Relaxed structures from a DFT study of interstitial H near the interface of HfO2/SiO2 on Si0.75Ge0.25(001) strained to Si

They can include metastable forms and reference structures, such as a clean host or a free molecule. Learned potentials proposed many of the starting structures, and made any amorphous part.

A periodic cell (Ge22H5Hf33O130Si100, charge -1), relaxed in r2SCAN:
290
Lattice="10.8885 0 0 0 10.8885 0 1.0626 -0.3853 38.1647" pbc="T T T"
O 2.802 2.766 0.068
O 8.307 8.1 0.12
Si 4.24 9.583 0.119
Si 4.019 3.846 0.243
Si 9.458 9.248 0.227
Si 1.566 1.734 0.343
Si 2.053 7.122 0.324
Si 7.188 6.958 0.421
H 5.349 10.644 0.383
Si 7.481 1.781 0.503
Si 9.112 3.553 0.501
Ge 2.789 0.012 1.475
Si 0.232 8.116 1.511
Si 5.642 2.735 1.611
Si 3.043 5.495 1.649
Ge 5.525 8.158 1.556
Si 8.473 0.021 1.65
Ge 8.284 5.369 1.747
Ge 10.926 2.742 1.769
Si 4.231 1.333 2.907
Ge 6.965 9.552 2.937
Ge 1.532 4.194 2.999
Si 9.788 6.774 2.967
Si 1.496 9.525 2.953
Si 6.883 4.066 3.13
Si 4.337 6.788 3.092
Si 9.74 1.269 3.173
Si 5.579 0.013 4.338
Ge 2.912 2.712 4.35
Ge 8.371 8.146 4.342
Si 2.894 8.185 4.341
Si 8.318 2.691 4.422
Si 0.18 5.49 4.436
Si 5.627 5.455 4.512
Si 0.237 10.824 4.467
Si 6.94 1.337 5.733
Si 1.552 6.843 5.741
Si 1.564 1.352 5.799
Si 4.233 4.086 5.778
Si 9.708 4.076 5.775
Si 7.02 6.81 5.82
Si 4.261 9.529 5.752
Si 9.715 9.502 5.768
Ge 8.326 -0.015 7.126
Ge 5.587 2.693 7.133
Si 2.945 0.023 7.156
Si 11.073 2.715 7.155
Ge 2.883 5.467 7.153
Si 8.387 5.454 7.168
Ge 11.048 8.13 7.16
Si 5.632 8.178 7.156
Si 9.709 1.351 8.518
Si 1.52 4.09 8.542
Ge 6.974 4.097 8.531
Si 4.293 6.803 8.539
Ge 1.547 9.55 8.534
Si 4.27 1.351 8.581
Si 9.704 6.782 8.594
Si 6.983 9.518 8.556
Si 5.668 0.01 9.931
Si 11.013 -0.015 9.903
Ge 8.335 2.683 9.944
Si 2.925 2.777 9.895
Si 11.075 5.432 9.948
Si 5.61 5.45 9.937
Si 8.339 8.167 9.938
Ge 2.94 8.159 9.951
Si 1.529 1.379 11.129
Si 9.68 4.095 11.282
Si 1.541 6.791 11.326
Si 6.963 6.811 11.283
Si 4.349 9.545 11.287
Si 9.674 9.528 11.349
Si 6.98 1.326 11.394
Si 4.287 4.097 11.353
Ge 2.934 0.09 12.508
Ge 11.036 2.643 12.546
Si 2.957 5.517 12.704
Ge 8.312 5.458 12.692
Ge 5.661 8.172 12.747
Si 11.075 8.166 12.682
Si 8.317 -0.039 12.798
Si 5.64 2.716 12.76
Ge 1.544 4.055 13.889
Si 1.623 9.58 13.882
Si 4.266 1.315 14.076
Si 9.749 1.303 14.07
Si 9.723 6.832 14.079
Si 6.964 4.085 14.163
Si 4.217 6.892 14.19
Ge 7.015 9.506 14.35
Si 2.624 2.486 15.235
Si 10.898 5.195 15.234
Si 0.528 0.163 15.307
Si 8.692 2.954 15.325
Si 3.24 8.753 15.356
Si 5.034 10.401 15.401
Si 5.824 5.742 15.452
Si 8.235 7.816 15.629
O 1.552 1.362 15.758
O 9.797 4.087 15.812
O 7.046 6.733 15.903
H 0.775 5.805 16.343
O 3.059 3.284 16.586
O 8.16 2.182 16.671
O 11.171 10.236 16.721
H 5.265 -0.054 16.81
O 2.459 8.638 16.836
O 5.104 5.391 16.879
O 8.884 8.056 17.13
Si 1.26 9.352 17.687
Si 2.588 3.363 18.128
O 6.469 3.539 18.073
Si 7.853 2.703 18.168
O 1.063 3.958 18.244
O 10.023 5.894 18.178
Si 5.306 4.642 18.284
Si 9.775 7.485 18.366
O 11.206 8.237 18.39
O 9.223 3.449 18.667
O 2.678 1.886 18.758
O 3.82 4.203 18.804
Si 10.498 4.472 18.816
O 1.945 10.25 18.851
O 7.449 1.485 19.13
O 5.937 5.571 19.457
Si 2.056 0.741 19.694
O 8.996 7.73 19.801
O 11.445 1.267 20.062
O 6.66 10.063 20.154
Si 7.525 0.539 20.422
O 10.727 4.717 20.389
O 9.119 0.247 20.618
O 2.918 0.557 21.046
Si 6.386 5.182 20.967
Si 10.383 1.024 21.229
O 7.83 4.524 21.238
Si 9.196 7.983 21.393
Hf 5.997 8.79 21.485
O 5.284 4.15 21.601
O 6.386 6.654 21.673
O 7.065 1.209 21.811
O 3.25 5.748 21.829
O 10.368 8.943 21.753
Hf 9.716 4.454 21.996
O 4.143 8.221 22.036
O 10.027 2.409 22.072
O 9.322 6.571 22.245
O 7.858 8.565 22.225
O 2.854 3.13 22.331
O 1.547 7.685 22.32
Si 3.888 4.356 22.357
O 11.037 0.27 22.509
Si 3.013 7.176 22.535
O 5.387 10.271 22.745
Hf 3.149 1.022 22.954
O 11.292 4.803 23.311
Hf 0.691 9.225 23.294
Hf 7.584 6.631 23.5
O 2.583 9.943 23.457
Hf 6.578 0.842 23.703
O 4.903 1.951 23.749
O 1.591 1.802 23.898
O 3.839 4.593 24.014
O 6.47 5.002 23.978
Hf 10.435 1.529 24.134
O 8.86 4.857 24.116
O 8.408 1.971 24.171
O 3.349 7.201 24.209
O 5.88 7.611 24.199
Hf 1.845 3.817 24.34
Hf 4.437 9.189 24.297
O 11.463 7.819 24.828
Hf 10.431 6.024 24.9
O 10.636 10.588 24.902
O 8.733 7.446 24.951
Hf 5.04 5.915 25.147
O 6.222 10.14 25.058
O 3.719 0.325 25.219
Hf 7.501 3.599 25.175
O 11.003 3.063 25.425
O 1.383 5.472 25.629
O 6.582 1.664 25.71
Hf 4.543 2.188 25.889
O 2.72 3 26.063
O 5.587 4.003 26.087
Hf 2.159 7.306 26.179
O 3.719 8.762 26.197
O 6.703 6.263 26.48
O 3.762 6.015 26.67
O 8.602 9.763 26.688
O 9.796 5.99 26.772
Hf 6.816 -0.253 26.927
O 1.458 0.764 27.006
Hf 8.301 7.579 26.951
O 1.285 9.109 27.034
Hf 10.522 10.407 26.961
O 8 3.751 27.062
Hf 3.02 10.462 27.075
O 9.926 1.442 27.195
Hf 0.946 2.704 27.332
O 4.697 0.874 27.513
O 6.495 8.806 27.719
Hf 6.515 4.908 28.054
O 1.954 6.898 28.236
O 9.976 7.942 28.183
O 7.271 1.128 28.352
O 10.395 3.908 28.357
Hf 8.882 2.489 28.541
O 2.248 3.787 28.481
O 4.913 3.658 28.609
Hf 3.385 5.464 28.664
O 8.027 6.168 28.703
Hf 9.96 5.847 28.921
O 5.233 6.379 29.006
O 2.774 9.719 29.034
O 10.625 10.328 29.037
Hf 0.838 8.504 29.149
Hf 5.606 1.876 29.375
O 0.934 1.862 29.496
O 7.307 3.467 29.562
Hf 5.769 8.319 29.556
O 5.423 10.483 29.822
O 3.734 1.504 30.049
O 11.078 6.926 30.271
O 9.293 1.882 30.427
Hf 2.362 2.966 30.368
O 2.918 5.102 30.545
O 7.387 8.181 30.524
Hf 10.909 0.485 30.749
Hf 3.62 10.36 30.687
O 9.544 4.675 30.879
O 4.407 8.466 31.043
O 0.916 9.354 31.052
O 5.847 2.513 31.395
Hf 7.935 3.245 31.561
O 1.949 0.855 31.752
O 1.053 3.684 31.803
Si 10.578 4.505 32.103
Si 7.717 8.387 32.096
O 3.497 3.371 32.237
O 7.069 4.926 32.223
Hf 11.173 7.866 32.326
O 9.882 0.087 32.426
O 2.399 7.206 32.419
O 9.179 7.827 32.353
O 7.469 9.938 32.448
Hf 2.518 5.18 32.641
Si 4.832 2.595 32.679
O 7.798 1.686 32.754
O 11.239 5.807 32.78
O 3.205 9.83 32.844
O 6.503 7.581 32.911
O 4.264 1.1 33.017
Si 8.405 0.234 33.07
Si 2.746 0.469 33.147
O 4.723 5.938 33.099
Hf 4.057 7.949 33.139
O 9.74 3.582 33.182
Si 6.373 5.928 33.252
O 5.437 3.306 34.011
O 11.184 8.716 34.105
O 1.914 0.766 34.456
O 2.449 5.198 34.592
O 8.256 0.054 34.685
O 7.184 5.821 34.657
Si 9.969 3.424 34.857
O 3.402 7.613 34.966
O 11.497 2.872 35.176
O 8.758 2.506 35.354
O 9.644 4.908 35.385
O 9.249 7.453 35.391
O 3.476 2.52 35.46
Si 5.104 2.776 35.545
Si 10.744 8.123 35.542
Si 1.941 1.947 35.587
Si 8.487 6.041 35.624
Si 2.443 6.449 35.627
Si 7.802 1.228 35.705
O 6.189 1.548 35.658
O 11.812 6.956 35.871
O 5.426 3.767 36.793
O 10.802 9.189 36.789
H 5.451 9.314 36.795
O 1.825 1.267 37.042
O 2.885 5.911 37.083
O 7.885 5.93 37.118
O 8.189 0.785 37.185
H 10.663 3.596 37.338
O 4.056 7.976 38.115

A periodic cell (Ge22H5Hf33O130Si100, charge +1), relaxed in HSE06:
290
Lattice="10.8885 0 0 0 10.8885 0 1.0626 -0.3853 38.1647" pbc="T T T"
O 2.822 2.759 0.108
Si 3.993 3.877 0.205
O 8.317 8.117 0.164
Si 9.526 9.199 0.202
Si 1.574 1.737 0.33
Si 2.006 7.048 0.281
Si 4.051 9.4 0.283
Si 7.8 1.683 0.371
Si 7.185 6.985 0.392
Si 9.168 3.63 0.515
H 6.432 1.751 1.272
Si 0.262 8.092 1.515
Ge 2.797 0.053 1.554
Ge 5.57 8.185 1.623
Si 3.061 5.513 1.653
Si 8.601 10.848 1.668
Ge 0.068 2.753 1.785
Si 5.49 2.901 1.801
Ge 8.259 5.407 1.765
Si 4.191 1.362 3.027
Ge 1.535 4.232 3.014
Si 9.793 6.792 2.981
Si 1.501 9.511 2.986
Ge 6.986 9.622 2.969
Si 4.331 6.813 3.12
Si 9.766 1.295 3.196
Si 6.929 4.112 3.205
Si 5.593 0.049 4.396
Ge 2.865 2.761 4.418
Si 2.898 8.199 4.38
Ge 8.378 8.172 4.355
Si 8.338 2.695 4.46
Si 0.176 5.514 4.457
Si 5.624 5.49 4.549
Si 0.247 10.837 4.489
Si 1.55 1.361 5.844
Si 6.953 1.366 5.778
Si 4.237 4.114 5.813
Si 9.72 4.095 5.8
Si 7.027 6.842 5.845
Si 1.551 6.858 5.766
Si 4.268 9.546 5.782
Si 9.721 9.522 5.786
Si 2.952 0.043 7.181
Ge 8.338 0.002 7.152
Ge 5.593 2.722 7.163
Si 11.069 2.733 7.188
Ge 2.883 5.49 7.181
Si 8.393 5.476 7.182
Si 5.638 8.2 7.182
Ge 11.052 8.151 7.18
Si 9.709 1.373 8.546
Si 4.274 1.372 8.601
Si 1.522 4.107 8.562
Ge 6.981 4.127 8.553
Si 4.298 6.826 8.559
Si 9.708 6.8 8.609
Si 6.989 9.537 8.576
Ge 1.551 9.571 8.553
Si 5.673 0.031 9.942
Si 11.015 0.004 9.918
Si 2.929 2.797 9.908
Si 8.343 8.184 9.948
Ge 8.334 2.704 9.964
Si 11.077 5.45 9.958
Si 5.611 5.474 9.952
Ge 2.943 8.181 9.967
Si 1.533 1.399 11.133
Si 9.683 4.118 11.291
Si 1.542 6.808 11.332
Si 6.966 6.833 11.289
Si 4.358 9.566 11.295
Si 6.978 1.344 11.407
Si 4.29 4.116 11.361
Si 9.676 9.544 11.356
Ge 2.941 0.112 12.507
Ge 11.036 2.658 12.546
Si 2.962 5.54 12.703
Ge 8.313 5.479 12.694
Si 11.076 8.181 12.68
Si 8.317 -0.026 12.799
Si 5.637 2.733 12.765
Ge 5.667 8.193 12.752
Ge 1.546 4.075 13.876
Si 1.628 9.595 13.867
Si 4.267 1.331 14.077
Si 9.748 1.315 14.063
Si 9.723 6.852 14.075
Si 6.963 4.104 14.155
Si 4.221 6.912 14.186
Ge 7.018 9.522 14.352
Si 2.619 2.503 15.226
Si 10.895 5.21 15.222
Si 0.528 0.173 15.29
Si 8.687 2.965 15.312
Si 3.241 8.769 15.343
Si 5.824 5.756 15.448
Si 5.035 10.416 15.393
Si 8.237 7.831 15.63
O 1.545 1.377 15.714
O 9.791 4.1 15.766
O 7.047 6.75 15.869
H 0.77 5.814 16.33
O 8.15 2.195 16.644
O 3.039 3.303 16.568
O 11.178 10.242 16.691
H 5.274 -0.044 16.799
O 2.458 8.648 16.807
O 5.109 5.4 16.863
O 8.886 8.068 17.118
Si 1.264 9.362 17.667
O 6.454 3.537 18.038
Si 7.844 2.713 18.148
Si 2.572 3.381 18.114
O 1.052 3.98 18.222
O 10.029 5.911 18.152
Si 5.3 4.642 18.269
Si 9.779 7.496 18.357
O 11.208 8.25 18.361
O 9.208 3.474 18.62
O 2.656 1.903 18.729
O 3.811 4.214 18.775
Si 10.486 4.487 18.798
O 1.954 10.265 18.814
O 7.451 1.494 19.105
O 5.935 5.562 19.439
Si 2.048 0.753 19.667
O 9.006 7.739 19.785
O 11.433 1.255 20.033
O 6.652 10.069 20.118
Si 7.517 0.54 20.394
O 10.699 4.716 20.368
O 9.11 0.248 20.591
O 2.912 0.573 21.011
Si 6.366 5.181 20.955
Si 10.373 1.02 21.202
O 7.806 4.527 21.237
Si 9.183 7.978 21.382
Hf 5.984 8.79 21.442
O 5.261 4.156 21.584
O 6.359 6.652 21.655
O 7.055 1.203 21.782
O 3.233 5.756 21.822
O 10.343 8.938 21.767
O 10.017 2.403 22.045
Hf 9.694 4.453 21.979
O 4.143 8.224 22.041
O 9.302 6.565 22.226
O 7.835 8.55 22.192
O 2.837 3.144 22.32
Si 3.871 4.366 22.344
O 1.546 7.704 22.3
O 11.03 0.271 22.481
Si 3.004 7.185 22.524
O 5.403 10.251 22.724
Hf 3.122 1.032 22.92
O 11.261 4.798 23.299
Hf 0.688 9.232 23.279
O 2.584 9.957 23.433
Hf 7.559 6.626 23.477
Hf 6.565 0.841 23.67
O 4.876 1.929 23.723
O 1.572 1.814 23.869
O 3.827 4.594 23.999
O 6.455 4.999 23.98
Hf 10.423 1.538 24.094
O 8.839 4.856 24.097
O 8.392 1.977 24.153
O 3.333 7.203 24.197
O 5.865 7.597 24.203
Hf 1.83 3.824 24.322
Hf 4.432 9.185 24.273
O 11.448 7.823 24.81
Hf 10.411 6.027 24.873
O 8.713 7.431 24.933
O 10.63 10.608 24.883
O 6.208 10.145 25.04
Hf 5.026 5.908 25.141
O 3.701 0.324 25.222
Hf 7.486 3.599 25.165
O 10.991 3.057 25.407
O 1.36 5.477 25.603
O 6.56 1.668 25.677
Hf 4.523 2.182 25.853
O 2.699 3.001 26.041
O 5.571 3.999 26.09
Hf 2.141 7.309 26.155
O 3.695 8.765 26.174
O 6.685 6.258 26.483
O 3.739 6.017 26.661
O 8.601 9.756 26.669
O 9.774 5.986 26.753
Hf 6.819 -0.256 26.897
Hf 8.289 7.569 26.928
Hf 10.519 10.419 26.932
O 1.448 0.765 27.012
O 1.269 9.111 27.022
O 7.972 3.74 27.064
Hf 3.012 10.462 27.056
O 9.921 1.446 27.194
Hf 0.926 2.703 27.299
O 4.678 0.895 27.502
O 6.498 8.813 27.711
Hf 6.498 4.907 28.046
O 1.921 6.885 28.216
O 9.965 7.919 28.17
O 7.25 1.125 28.331
O 10.376 3.9 28.352
Hf 8.861 2.486 28.523
O 2.23 3.774 28.471
O 4.895 3.67 28.629
Hf 3.365 5.46 28.637
O 8.016 6.156 28.697
Hf 9.949 5.848 28.885
O 5.204 6.388 28.997
O 2.764 9.696 29.02
O 10.613 10.315 29.019
Hf 0.823 8.498 29.119
Hf 5.583 1.866 29.342
O 0.915 1.855 29.518
Hf 5.764 8.322 29.537
O 7.285 3.447 29.561
O 5.39 10.464 29.797
O 3.725 1.49 30.06
Hf 2.354 2.957 30.346
O 11.051 6.928 30.268
O 9.253 1.853 30.42
O 2.886 5.096 30.528
O 7.376 8.203 30.524
Hf 10.886 0.472 30.723
Hf 3.595 10.345 30.667
O 9.534 4.626 30.911
O 0.907 9.344 31.032
O 4.41 8.466 31.054
O 5.855 2.465 31.401
Hf 7.922 3.219 31.537
O 1.943 0.827 31.76
O 1.066 3.671 31.814
Si 10.585 4.479 32.113
Si 7.712 8.399 32.086
O 3.513 3.375 32.213
O 7.076 4.901 32.243
Hf 11.159 7.848 32.275
O 9.883 0.078 32.428
O 2.396 7.199 32.416
O 9.17 7.844 32.361
O 7.46 9.943 32.471
Hf 2.515 5.172 32.595
Si 4.827 2.579 32.66
O 7.822 1.7 32.808
O 11.24 5.795 32.765
O 6.511 7.578 32.907
O 3.217 9.825 32.862
Si 8.415 0.233 33.064
Si 2.741 0.456 33.142
O 4.245 1.112 33.061
O 4.737 5.938 33.097
Hf 4.058 7.939 33.103
O 9.788 3.569 33.234
Si 6.382 5.929 33.236
O 5.427 3.288 34.007
O 11.202 8.683 34.091
O 1.917 0.769 34.463
O 2.446 5.171 34.569
O 8.274 0.045 34.696
O 7.192 5.832 34.656
Si 9.995 3.424 34.876
O 3.429 7.587 34.976
O 11.512 2.873 35.253
O 8.814 2.487 35.432
O 9.633 4.888 35.441
O 9.274 7.441 35.421
O 3.49 2.501 35.518
Si 5.11 2.764 35.521
Si 10.777 8.1 35.514
Si 1.953 1.935 35.587
Si 8.489 6.041 35.609
Si 2.458 6.422 35.58
Si 7.817 1.232 35.673
O 6.21 1.552 35.68
O 11.842 6.948 35.897
O 5.442 3.752 36.791
O 10.833 9.164 36.785
O 1.842 1.244 37.054
O 2.869 5.846 37.059
O 7.865 5.968 37.113
O 8.147 0.768 37.197
H 5.761 9.601 37.247
H 10.685 3.658 37.344
O 3.993 7.925 37.987

A periodic cell (Ge22H5Hf33O130Si100, charge +1), relaxed in HSE06:
290
Lattice="10.8885 0 0 0 10.8885 0 1.0626 -0.3853 38.1647" pbc="T T T"
O 2.918 2.601 0.176
Si 4.044 3.796 0.248
O 8.317 8.146 0.169
Si 4.09 9.284 0.203
Si 9.498 9.258 0.196
Si 1.533 1.76 0.298
Si 2.007 6.971 0.264
Si 7.211 6.99 0.406
Si 7.555 1.8 0.477
Si 9.171 3.584 0.49
Ge 2.536 10.691 1.304
Si 0.264 8.095 1.479
Si 8.552 0.047 1.631
Si 5.771 2.83 1.604
Si 3.073 5.455 1.642
Ge 8.326 5.401 1.734
Ge 5.601 8.19 1.655
Ge 0.076 2.769 1.797
H 3.639 0.759 2.128
Ge 1.571 4.21 3.025
Si 9.831 6.781 2.973
Si 1.479 9.451 3.026
Ge 7.053 9.622 2.97
Si 4.343 6.783 3.1
Si 9.779 1.287 3.185
Si 4.544 1.579 3.156
Si 6.967 4.121 3.172
Si 5.698 0.015 4.449
Si 8.379 2.715 4.446
Ge 2.929 2.771 4.427
Si 2.944 8.177 4.382
Ge 8.427 8.16 4.353
Si 0.262 -0.043 4.49
Si 0.219 5.509 4.457
Si 5.667 5.485 4.528
Si 1.606 1.348 5.833
Si 7.03 1.384 5.804
Si 4.29 4.131 5.827
Si 9.759 4.096 5.801
Si 7.062 6.837 5.835
Si 1.585 6.854 5.775
Si 4.3 9.541 5.79
Si 9.755 9.517 5.795
Si 2.988 0.035 7.189
Ge 8.393 0.003 7.174
Si 0.232 2.732 7.176
Ge 5.635 2.724 7.172
Ge 2.924 5.496 7.193
Si 8.427 5.474 7.182
Ge 11.087 8.149 7.186
Si 5.681 8.195 7.181
Si 4.311 1.371 8.604
Si 9.768 1.375 8.553
Si 1.562 4.104 8.565
Ge 7.022 4.127 8.562
Si 4.341 6.829 8.568
Si 9.74 6.798 8.611
Si 7.026 9.537 8.58
Ge 1.587 9.565 8.562
Si 5.709 0.029 9.946
Si 11.059 0.002 9.931
Si 2.966 2.795 9.914
Ge 8.378 2.701 9.967
Si 11.111 5.446 9.959
Si 5.65 5.472 9.96
Ge 2.982 8.179 9.976
Si 8.378 8.183 9.953
Si 1.572 1.398 11.144
Si 9.719 4.117 11.297
Si 1.576 6.803 11.335
Si 7.002 6.833 11.297
Si 4.393 9.567 11.302
Si 7.016 1.342 11.409
Si 4.325 4.114 11.367
Si 9.711 9.542 11.362
Ge 2.978 0.111 12.518
Ge 11.069 2.656 12.553
Si 2.994 5.536 12.708
Ge 8.347 5.477 12.701
Si 11.109 8.176 12.685
Si 8.349 -0.029 12.804
Si 5.673 2.73 12.769
Ge 5.699 8.192 12.758
Ge 1.577 4.074 13.884
Si 1.66 9.592 13.871
Si 4.303 1.332 14.088
Si 9.777 1.314 14.068
Si 9.755 6.85 14.083
Si 6.994 4.103 14.161
Si 4.25 6.912 14.19
Ge 7.048 9.521 14.357
Si 2.648 2.501 15.233
Si 10.925 5.207 15.232
Si 0.556 0.168 15.292
Si 8.714 2.962 15.32
Si 3.268 8.768 15.352
Si 5.066 10.413 15.402
Si 5.85 5.755 15.452
Si 8.264 7.83 15.634
O 1.577 1.368 15.714
O 9.82 4.095 15.773
O 7.074 6.747 15.872
H 0.799 5.809 16.342
O 8.171 2.192 16.65
O 3.054 3.301 16.578
O 11.201 10.236 16.69
H 5.309 -0.049 16.809
O 2.483 8.647 16.813
O 5.126 5.402 16.863
O 8.908 8.071 17.122
Si 1.284 9.359 17.673
O 6.468 3.537 18.032
Si 2.584 3.381 18.123
Si 7.856 2.712 18.152
O 1.065 3.981 18.231
O 10.045 5.911 18.154
Si 5.314 4.641 18.27
Si 9.798 7.496 18.363
O 11.228 8.248 18.365
O 9.219 3.476 18.626
O 2.666 1.904 18.74
O 3.825 4.216 18.778
Si 10.498 4.488 18.806
O 1.969 10.266 18.819
O 7.457 1.497 19.111
O 5.948 5.559 19.441
Si 2.055 0.753 19.676
O 9.02 7.74 19.787
O 11.437 1.25 20.036
O 6.652 10.071 20.122
Si 7.519 0.541 20.4
O 10.704 4.718 20.376
O 9.111 0.249 20.595
O 2.915 0.573 21.021
Si 6.366 5.181 20.962
Si 10.376 1.02 21.206
O 7.805 4.526 21.245
Si 9.184 7.979 21.386
Hf 5.981 8.793 21.447
O 5.257 4.159 21.587
O 6.356 6.654 21.658
O 7.055 1.203 21.788
O 3.228 5.758 21.825
O 10.341 8.942 21.773
O 10.017 2.404 22.047
Hf 9.693 4.454 21.985
O 4.139 8.225 22.041
O 9.301 6.567 22.229
O 7.834 8.55 22.191
O 2.833 3.145 22.324
Si 3.867 4.368 22.348
O 1.543 7.706 22.304
O 11.032 0.274 22.486
Si 3 7.187 22.527
O 5.402 10.252 22.73
Hf 3.118 1.034 22.932
O 11.258 4.801 23.305
Hf 0.686 9.233 23.285
O 2.581 9.957 23.439
Hf 7.557 6.628 23.48
Hf 6.562 0.843 23.678
O 4.873 1.931 23.729
O 1.567 1.819 23.876
O 3.822 4.597 24.003
O 6.451 5.002 23.984
Hf 10.418 1.54 24.098
O 8.835 4.858 24.1
O 8.387 1.981 24.156
O 3.33 7.206 24.2
O 5.861 7.6 24.204
Hf 1.825 3.828 24.329
Hf 4.428 9.187 24.278
O 11.443 7.824 24.815
Hf 10.404 6.029 24.881
O 8.706 7.433 24.937
O 10.621 10.61 24.887
O 6.199 10.149 25.049
Hf 5.021 5.912 25.144
O 3.691 0.33 25.226
Hf 7.481 3.602 25.171
O 10.983 3.059 25.411
O 1.354 5.479 25.611
O 6.555 1.671 25.683
Hf 4.518 2.185 25.86
O 2.693 3.003 26.046
O 5.565 4.003 26.091
Hf 2.135 7.312 26.161
O 3.688 8.769 26.178
O 6.675 6.263 26.487
O 3.733 6.019 26.664
O 8.59 9.758 26.674
O 9.763 5.987 26.758
Hf 6.809 -0.254 26.907
Hf 8.279 7.572 26.933
Hf 10.508 10.422 26.937
O 1.437 0.767 27.016
O 1.26 9.114 27.026
O 7.963 3.744 27.07
Hf 3.002 10.465 27.061
O 9.909 1.449 27.2
Hf 0.914 2.704 27.304
O 4.671 0.895 27.507
O 6.488 8.815 27.721
Hf 6.487 4.91 28.05
O 1.915 6.888 28.22
O 9.955 7.922 28.173
O 7.239 1.127 28.34
O 10.366 3.902 28.357
Hf 8.85 2.489 28.533
O 2.219 3.771 28.474
O 4.884 3.67 28.627
Hf 3.355 5.458 28.638
O 8.003 6.162 28.701
Hf 9.935 5.849 28.89
O 5.191 6.388 29.003
O 2.753 9.699 29.025
O 10.6 10.316 29.023
Hf 0.811 8.5 29.122
Hf 5.572 1.87 29.35
O 0.899 1.854 29.52
Hf 5.748 8.323 29.546
O 7.27 3.449 29.568
O 5.377 10.465 29.805
O 3.711 1.493 30.063
Hf 2.336 2.954 30.349
O 11.039 6.93 30.27
O 9.241 1.858 30.428
O 2.872 5.093 30.528
O 7.357 8.208 30.536
Hf 10.868 0.473 30.73
Hf 3.583 10.347 30.673
O 9.513 4.635 30.903
O 0.89 9.346 31.035
O 4.394 8.467 31.065
O 5.835 2.478 31.408
Hf 7.904 3.223 31.549
O 1.929 0.828 31.76
O 1.039 3.673 31.812
Si 10.559 4.485 32.109
Si 7.692 8.4 32.099
O 3.488 3.374 32.221
O 7.059 4.905 32.259
Hf 11.137 7.851 32.277
O 9.864 0.079 32.435
O 2.374 7.201 32.418
O 9.15 7.84 32.367
O 7.444 9.942 32.491
Hf 2.489 5.174 32.589
Si 4.807 2.586 32.669
O 7.802 1.697 32.807
O 11.217 5.798 32.762
O 6.489 7.579 32.918
O 3.198 9.827 32.876
Si 8.399 0.235 33.081
Si 2.725 0.46 33.145
O 4.229 1.115 33.063
O 4.713 5.939 33.103
Hf 4.032 7.936 33.115
O 9.746 3.581 33.225
Si 6.359 5.932 33.248
O 5.404 3.295 34.017
O 11.183 8.688 34.09
O 1.896 0.783 34.46
O 2.405 5.159 34.559
O 8.264 0.053 34.712
O 7.159 5.843 34.675
Si 9.954 3.433 34.872
O 3.395 7.565 34.987
O 11.481 2.894 35.218
O 8.782 2.495 35.435
O 9.602 4.899 35.439
O 9.247 7.457 35.425
O 3.466 2.516 35.521
Si 5.092 2.758 35.53
Si 10.753 8.11 35.514
Si 1.923 1.971 35.56
Si 8.465 6.055 35.618
Si 2.413 6.4 35.579
Si 7.799 1.228 35.706
O 6.185 1.542 35.671
O 11.807 6.949 35.896
O 5.408 3.722 36.819
O 10.825 9.183 36.775
O 1.799 1.306 37.038
O 2.79 5.783 37.052
O 7.857 5.988 37.129
O 8.108 0.777 37.226
H 5.785 9.523 37.181
H 10.755 3.645 37.352
O 4.1 7.746 37.918
